Relaxed structures: Im-3m V(110) on P-6m2 InSe(0001)

7 cells of V(110) on 3 of InSe(0001), with [1-10] along [11-20]; the film is strained by +0.3% and −4.4% in the plane and +3.5% along its normal. The learned potential PET-MAD placed the film on the substrate, for up to three pairs of terminations. DFT then relaxed up to 6 Å on each side of the interface, with the rest of the substrate held and the rest of the film rigid, and the same atoms of each slab alone.

The interface (In24Se24V42), relaxed in r2SCAN+rVV10:
90
Lattice="4.026 0 0 -2.013 10.4598 0 0 0 57.6" pbc="T T F"
Se 0.005 0.007 7.029
Se 2.018 3.493 7.029
Se 0.005 6.98 7.029
In 0.005 2.331 8.301
In 2.018 5.817 8.301
In 0.005 9.304 8.301
In 0 2.324 11.091
In 2.013 5.811 11.091
In 0 9.298 11.091
Se 0 0 12.358
Se 2.013 3.487 12.358
Se 0 6.973 12.358
Se 2.013 1.162 15.48
Se 0 4.649 15.48
Se 2.013 8.135 15.48
In 0 0 16.748
In 2.013 3.487 16.748
In 0 6.973 16.748
In 0 0 19.536
In 2.013 3.487 19.536
In 0 6.973 19.536
Se 2.013 1.162 20.804
Se 0 4.649 20.804
Se 2.013 8.135 20.804
Se 0 0 23.925
Se 2.013 3.487 23.925
Se 0 6.973 23.925
In 0 2.324 25.193
In 2.013 5.811 25.193
In 0 9.298 25.193
In 0 2.324 27.981
In 2.013 5.811 27.981
In 0 9.298 27.981
Se 0 0 29.249
Se 2.013 3.487 29.249
Se 0 6.973 29.249
Se 2.013 1.162 32.371
Se 0 4.649 32.371
Se 2.013 8.135 32.371
In 0.002 0 33.701
In 2.014 3.519 33.667
In -0.001 6.968 33.693
In 1.945 1.569 35.869
In 0.088 8.999 35.911
In 2.029 5.634 35.957
Se -0.036 1.375 37.971
Se 0.021 4.688 37.981
Se 2.073 8.459 38
V 2.015 1.364 39.807
V 0.014 2.929 39.805
V 2.033 4.439 39.817
V 0.031 8.796 39.821
V 2.037 10.28 39.811
V 0.027 5.93 40.06
V 2.039 7.281 40.113
V 0.018 1.375 41.927
V 2.032 2.873 41.931
V 0.019 10.344 41.942
V 0.025 4.349 42.015
V 2.037 8.868 42.03
V 2.041 5.829 42.14
V 0.025 7.388 42.13
V 2.034 1.38 44.118
V 0.023 2.857 44.159
V 2.044 4.328 44.211
V 0.029 5.846 44.246
V 2.04 7.37 44.245
V 0.02 8.888 44.219
V -1.991 10.363 44.169
V 0.028 1.377 46.41
V 2.041 2.871 46.41
V 0.028 4.365 46.41
V 2.041 5.86 46.41
V 0.028 7.354 46.41
V 2.041 8.848 46.41
V 0.028 10.342 46.41
V 2.043 1.375 48.596
V 0.03 2.869 48.596
V 2.043 4.363 48.596
V 0.03 5.857 48.596
V 2.043 7.352 48.596
V 0.03 8.846 48.596
V -1.983 10.34 48.596
V 0.03 1.375 50.633
V 2.043 2.869 50.633
V 0.03 4.363 50.633
V 2.043 5.858 50.633
V 0.03 7.352 50.633
V 2.043 8.846 50.633
V 0.03 10.34 50.633

The strained slab of Im-3m V(110) alone (V42), relaxed in r2SCAN+rVV10:
42
Lattice="4.026 0 0 -2.013 10.4598 0 0 0 24" pbc="T T F"
V 2.044 1.377 6.625
V 0.029 2.872 6.625
V 2.039 4.366 6.625
V 0.024 5.86 6.625
V 2.038 7.354 6.624
V 0.028 8.848 6.625
V -1.982 10.343 6.625
V 0.031 1.377 8.693
V 2.042 2.872 8.694
V 0.027 4.366 8.694
V 2.038 5.861 8.693
V 0.025 7.355 8.693
V 2.041 8.849 8.693
V 0.03 10.343 8.693
V 2.043 1.377 10.854
V 0.029 2.871 10.854
V 2.04 4.365 10.854
V 0.026 5.859 10.854
V 2.039 7.354 10.854
V 0.028 8.848 10.854
V -1.983 10.342 10.854
V 0.028 1.375 13.079
V 2.041 2.869 13.079
V 0.028 4.364 13.079
V 2.041 5.858 13.079
V 0.028 7.352 13.079
V 2.041 8.846 13.079
V 0.028 10.341 13.079
V 2.043 1.373 15.265
V 0.03 2.867 15.265
V 2.043 4.361 15.265
V 0.03 5.856 15.265
V 2.043 7.35 15.265
V 0.03 8.844 15.265
V -1.983 10.338 15.265
V 0.031 1.373 17.302
V 2.044 2.867 17.302
V 0.031 4.362 17.302
V 2.044 5.856 17.302
V 0.031 7.35 17.302
V 2.044 8.844 17.302
V 0.031 10.339 17.302
